Relaxed crystal structures

La3NiGa (Pmc21), relaxed in r2SCAN:
{"group": "Pmc2_1", "cell": {"a": 4.757, "b": 7.949, "c": 7.172}, "sites": [["La", "2a", 0, 0.7886, 0], ["La", "2b", 0.5, 0.8985, 0.6123], ["La", "2b", 0.5, 0.5792, 0.2945], ["Ni", "2a", 0, 0.128, 0.8485], ["Ga", "2a", 0, 0.3731, 0.0727]]}

Pr3NiGa (Pmc21), relaxed in r2SCAN:
{"group": "Pmc2_1", "cell": {"a": 4.734, "b": 7.85, "c": 7.13}, "sites": [["Pr", "2a", 0, 0.7791, 0], ["Pr", "2b", 0.5, 0.9094, 0.6328], ["Pr", "2b", 0.5, 0.5694, 0.2996], ["Ni", "2a", 0, 0.1206, 0.8639], ["Ga", "2a", 0, 0.3674, 0.0764]]}
